Relaxed point defects in CaCuP (P63/mmc)

Each is one defect in a periodic cell, named by the atoms that it adds and removes. Nearby atoms may have rearranged, and its site needn't be the most stable one. Unless it was free, the lattice is the bulk crystal's, which may come from another functional.

One Cu vacancy (Ca16Cu15P16), relaxed in r2SCAN:
47
Lattice="-6.016 -3.4733 -7.8931 2.0053 10.42 0 4.0107 20.84 -15.7862" pbc="T T T"
Cu 0.017 23.188 -21.706
P 0.005 25.494 -21.706
Ca -0.061 20.805 -19.817
Ca 1.999 24.319 -19.724
P -2.001 12.736 -17.763
Cu -1.999 15.055 -17.759
P 0 16.209 -17.759
Cu 0 18.524 -17.777
P 2.008 19.686 -17.763
Cu 1.995 21.992 -17.765
Ca -2.009 10.418 -15.788
Ca -2.004 17.359 -15.795
Ca 2.007 17.375 -15.782
Ca 4.008 20.916 -15.706
Ca 2.07 24.273 -15.706
Cu -2.034 12.727 -13.813
P -1.983 15.044 -13.813
Cu 0.001 16.224 -13.813
P -0.025 18.519 -13.813
Cu 1.984 19.662 -13.813
P 1.939 21.959 -13.813
P 4.02 25.543 -13.813
Ca 0.065 13.853 -11.919
Ca 4.008 20.916 -11.919
Ca -4.009 6.939 -11.83
Ca -2.009 10.418 -11.838
Ca 2.007 17.375 -11.844
P -4.006 2.316 -9.862
Cu -4.004 4.635 -9.866
P -2.005 5.789 -9.866
P 0.002 9.266 -9.862
Cu -0.01 11.572 -9.861
P 2.004 12.735 -9.884
Cu 2.005 15.051 -9.884
Cu -2.006 8.104 -9.849
Ca -2.011 3.479 -7.902
Ca 2.014 17.364 -7.888
Ca -4.072 -0.035 -7.808
Cu -1.992 5.783 -5.92
P -1.939 8.077 -5.92
Cu 0.037 9.261 -5.92
P 0.002 11.579 -5.92
Cu 2.001 12.733 -5.92
P 1.988 15.032 -5.92
Ca 0.009 6.944 -3.951
P -0.002 2.315 -1.956
Cu 0 4.631 -1.956
